Relaxed structures from a DFT study of CH on Se's site in free-standing monolayer 2H-MoSe2

They can include metastable forms and reference structures, such as a clean host or a free molecule. Learned potentials proposed many of the starting structures, and made any amorphous part.

A slab (CHMo36Se71, charge -2, net moment 1 μB), relaxed in r2SCAN+rVV10:
109
Lattice="19.822 0 0 -9.911 17.1663 0 0 0 19" pbc="T T F"
Se 0.001 1.907 7.527
Se 3.316 1.899 7.698
Se 16.508 1.899 7.698
Se -1.651 4.782 7.697
Se 1.652 4.782 7.699
Se 0.002 7.646 7.741
Se -8.246 16.205 7.697
Se -4.94 16.204 7.741
Se 4.942 16.204 7.742
Se 8.247 16.206 7.698
Se 6.61 1.906 7.762
Se 9.913 1.908 7.778
Se 13.214 1.907 7.761
Se 4.958 4.769 7.751
Se 8.26 4.767 7.78
Se 11.563 4.767 7.78
Se 14.867 4.768 7.752
Se -3.303 7.63 7.761
Se 3.305 7.631 7.762
Se 6.607 7.629 7.78
Se 9.912 7.629 7.785
Se 13.215 7.63 7.779
Se -4.955 10.489 7.779
Se -1.652 10.495 7.771
Se 1.654 10.494 7.772
Se 4.958 10.491 7.778
Se 8.259 10.491 7.78
Se 11.565 10.49 7.779
Se -3.299 13.348 7.772
Se 3.301 13.349 7.772
Se 6.607 13.349 7.761
Se -6.606 13.351 7.762
Se 0.002 13.352 7.775
Se 9.912 13.351 7.752
Se -1.647 16.211 7.772
Se 1.649 16.21 7.772
Mo 0.001 0.092 9.291
Mo -1.571 2.815 9.291
Mo 1.572 2.814 9.291
Mo 3.299 0.001 9.364
Mo 6.601 -0.001 9.414
Mo 9.913 -0.001 9.429
Mo 13.222 0.001 9.414
Mo 16.525 0.003 9.364
Mo 4.931 2.857 9.392
Mo 8.253 2.856 9.429
Mo 11.573 2.857 9.429
Mo 14.893 2.854 9.392
Mo -3.285 5.702 9.391
Mo -0.001 5.716 9.364
Mo 3.288 5.702 9.392
Mo 6.598 5.715 9.425
Mo 9.912 5.72 9.436
Mo 13.226 5.717 9.425
Mo -4.948 8.576 9.429
Mo -1.646 8.577 9.414
Mo 1.649 8.576 9.414
Mo 4.949 8.579 9.429
Mo 8.258 8.583 9.436
Mo 11.566 8.584 9.436
Mo -3.302 11.444 9.429
Mo 0 11.443 9.428
Mo 3.305 11.444 9.429
Mo -6.608 11.453 9.429
Mo 6.609 11.453 9.429
Mo 9.914 11.455 9.425
Mo -8.267 14.33 9.391
Mo -4.957 14.312 9.414
Mo -1.651 14.305 9.428
Mo 1.654 14.306 9.428
Mo 4.961 14.31 9.414
Mo 8.267 14.329 9.392
C 0.001 1.907 10.382
Se 3.203 1.911 11.004
Se 16.62 1.911 11.005
Se -1.604 4.679 11.005
Se 1.605 4.678 11.004
Se -8.313 16.297 11.005
Se 8.314 16.298 11.005
Se 6.572 1.907 11.065
Se 9.914 1.907 11.082
Se 13.251 1.908 11.066
Se 4.925 4.75 11.058
Se 14.901 4.75 11.057
Se 8.248 4.763 11.083
Se 11.575 4.763 11.083
Se -3.285 7.597 11.065
Se 0.001 7.595 11.053
Se 3.287 7.598 11.065
Se 6.598 7.621 11.083
Se 9.913 7.629 11.09
Se 13.225 7.623 11.084
Se -4.954 10.49 11.081
Se -1.651 10.479 11.078
Se 1.652 10.478 11.078
Se 4.957 10.491 11.083
Se 8.261 10.503 11.083
Se 11.563 10.501 11.084
Se -6.625 13.383 11.065
Se -3.312 13.357 11.078
Se 0.002 13.351 11.083
Se 3.314 13.358 11.078
Se 6.627 13.381 11.066
Se 9.913 13.389 11.057
Se -4.984 16.23 11.053
Se -1.661 16.217 11.078
Se 1.663 16.217 11.078
Se 4.987 16.23 11.053
H 0.001 1.906 11.473

A slab (CHMo36Se71, net moment 1 μB), relaxed in rev-vdW-DF2:
109
Lattice="19.8217 0 0 -9.9108 17.1661 0 0 0 19" pbc="T T F"
Se 0.002 1.909 7.51
Se 3.322 1.9 7.666
Se 6.61 1.907 7.732
Se 9.911 1.909 7.745
Se 13.212 1.907 7.73
Se 16.5 1.901 7.661
Se -1.651 4.777 7.679
Se 1.65 4.78 7.679
Se 4.96 4.772 7.719
Se 8.262 4.768 7.746
Se 11.56 4.769 7.745
Se 14.863 4.774 7.719
Se -3.305 7.631 7.731
Se 0 7.647 7.71
Se 3.305 7.63 7.733
Se 6.606 7.63 7.748
Se 13.215 7.631 7.748
Se -4.956 10.491 7.747
Se -1.651 10.492 7.741
Se 1.651 10.493 7.741
Se 4.956 10.491 7.746
Se 8.259 10.488 7.746
Se 11.562 10.489 7.747
Se -6.604 13.347 7.728
Se -3.302 13.347 7.74
Se 3.301 13.347 7.738
Se 6.604 13.346 7.727
Se 9.912 13.349 7.723
Se 0 13.352 7.743
Se -8.25 16.205 7.67
Se -4.942 16.205 7.712
Se -1.647 16.209 7.737
Se 1.645 16.21 7.736
Se 4.942 16.205 7.711
Se 8.25 16.202 7.665
Se 9.911 7.631 7.752
Mo 16.529 0.01 9.349
Mo -0.003 0.088 9.281
Mo -1.585 2.801 9.286
Mo 1.583 2.805 9.289
Mo 3.297 0.008 9.353
Mo 9.91 0 9.414
Mo 4.929 2.862 9.38
Mo 8.253 2.859 9.415
Mo 11.57 2.86 9.414
Mo 14.893 2.861 9.378
Mo -3.291 5.704 9.382
Mo 0 5.726 9.359
Mo 3.293 5.701 9.383
Mo 6.602 5.716 9.412
Mo 9.911 5.722 9.422
Mo 13.219 5.716 9.411
Mo -4.95 8.581 9.416
Mo -1.648 8.574 9.403
Mo 1.647 8.576 9.403
Mo 4.949 8.581 9.416
Mo 8.257 8.583 9.423
Mo 11.565 8.584 9.423
Mo -3.302 11.443 9.416
Mo 0 11.445 9.415
Mo 3.303 11.443 9.416
Mo -6.61 11.451 9.416
Mo 6.61 11.451 9.415
Mo 9.91 11.452 9.412
Mo -8.26 14.328 9.379
Mo -4.96 14.31 9.401
Mo -1.654 14.305 9.414
Mo 1.654 14.306 9.413
Mo 4.96 14.31 9.399
Mo 8.261 14.328 9.378
Mo -3.306 17.163 9.401
Mo 3.305 17.162 9.399
C 0.004 1.92 10.39
Se 3.213 1.91 11.02
Se 16.609 1.91 11.019
Se -1.608 4.678 11.01
Se 1.607 4.68 11.013
Se -8.314 16.297 11.01
Se 8.312 16.295 11.012
Se 6.573 1.908 11.069
Se 9.912 1.908 11.086
Se 13.249 1.907 11.067
Se 4.93 4.753 11.068
Se 8.252 4.763 11.09
Se 11.571 4.764 11.09
Se 14.893 4.753 11.065
Se -3.289 7.599 11.074
Se 0 7.601 11.067
Se 3.289 7.599 11.073
Se 6.598 7.622 11.089
Se 9.911 7.631 11.096
Se 13.223 7.622 11.089
Se -4.955 10.492 11.089
Se -1.65 10.479 11.084
Se 1.65 10.48 11.084
Se 4.956 10.492 11.088
Se 8.261 10.5 11.09
Se 11.56 10.501 11.09
Se -6.623 13.379 11.074
Se -3.313 13.357 11.083
Se 0.001 13.354 11.087
Se 3.313 13.358 11.082
Se 6.623 13.38 11.072
Se 9.911 13.387 11.06
Se -4.985 16.231 11.058
Se -1.66 16.216 11.084
Se 1.659 16.216 11.083
Se 4.986 16.231 11.053
H -0.002 1.914 11.49

A slab (CHMo36Se71, charge -1), relaxed in rev-vdW-DF2:
109
Lattice="19.8217 0 0 -9.9108 17.1661 0 0 0 19" pbc="T T F"
Se 0.001 1.906 7.512
Se 3.316 1.9 7.676
Se 6.609 1.906 7.736
Se 13.212 1.906 7.735
Se 16.506 1.9 7.675
Se -1.651 4.783 7.674
Se 1.651 4.782 7.676
Se 4.957 4.769 7.726
Se 14.865 4.769 7.725
Se -3.304 7.632 7.735
Se 0 7.647 7.715
Se 3.304 7.631 7.736
Se -1.652 10.496 7.744
Se 1.652 10.495 7.744
Se -3.3 13.349 7.745
Se 3.3 13.348 7.744
Se 6.605 13.35 7.736
Se -6.605 13.351 7.736
Se 0 13.351 7.748
Se 9.911 13.35 7.726
Se -8.246 16.205 7.677
Se -4.941 16.204 7.716
Se -1.648 16.21 7.745
Se 1.647 16.21 7.744
Se 4.941 16.203 7.715
Se 8.246 16.205 7.676
Se 9.911 1.907 7.751
Se 8.259 4.767 7.752
Se 11.562 4.767 7.751
Se 6.606 7.63 7.752
Se 9.911 7.63 7.757
Se 13.215 7.631 7.751
Se -4.955 10.491 7.751
Se 4.955 10.49 7.751
Se 8.258 10.491 7.752
Se 11.564 10.491 7.752
Mo 0 0.088 9.289
Mo -1.575 2.816 9.287
Mo 1.575 2.816 9.288
Mo 3.301 0.002 9.358
Mo 9.911 -0.001 9.42
Mo 16.52 0.002 9.357
Mo 4.933 2.857 9.385
Mo 8.253 2.857 9.419
Mo 11.57 2.857 9.419
Mo 14.889 2.857 9.383
Mo -3.288 5.704 9.383
Mo -0.001 5.719 9.357
Mo 3.288 5.704 9.384
Mo 6.599 5.717 9.416
Mo 9.911 5.72 9.426
Mo 13.223 5.718 9.415
Mo -4.949 8.579 9.419
Mo -1.648 8.58 9.405
Mo 1.647 8.58 9.405
Mo 4.949 8.579 9.419
Mo 8.257 8.584 9.426
Mo 11.565 8.584 9.426
Mo -3.302 11.445 9.42
Mo 0 11.444 9.418
Mo 3.303 11.445 9.419
Mo -6.607 11.452 9.42
Mo 6.607 11.451 9.419
Mo 9.911 11.454 9.416
Mo -8.267 14.327 9.385
Mo -4.956 14.311 9.406
Mo -1.652 14.305 9.419
Mo 1.652 14.305 9.418
Mo 4.956 14.311 9.405
Mo 8.267 14.327 9.384
Mo -3.309 17.164 9.406
Mo 3.309 17.164 9.405
C -0.001 1.907 10.388
Se 3.206 1.912 11.016
Se 16.616 1.911 11.014
Se -1.606 4.682 11.015
Se 1.605 4.681 11.014
Se -8.312 16.296 11.015
Se 8.311 16.296 11.015
Se 6.574 1.907 11.075
Se 9.911 1.906 11.09
Se 13.249 1.907 11.073
Se 4.925 4.751 11.067
Se 8.249 4.763 11.092
Se 11.573 4.763 11.091
Se 14.896 4.751 11.066
Se -3.286 7.6 11.073
Se 0 7.598 11.062
Se 3.286 7.6 11.074
Se 6.598 7.623 11.092
Se 9.911 7.629 11.097
Se 13.224 7.623 11.091
Se -4.954 10.49 11.09
Se -1.65 10.481 11.086
Se 1.651 10.481 11.086
Se 4.954 10.491 11.091
Se 8.26 10.502 11.092
Se 11.562 10.502 11.092
Se -6.624 13.381 11.075
Se -3.311 13.357 11.087
Se 0 13.351 11.091
Se 3.311 13.357 11.086
Se 6.624 13.381 11.074
Se 9.911 13.387 11.068
Se -4.983 16.229 11.063
Se -1.661 16.216 11.087
Se 1.661 16.216 11.086
Se 4.983 16.228 11.062
H -0.002 1.907 11.488
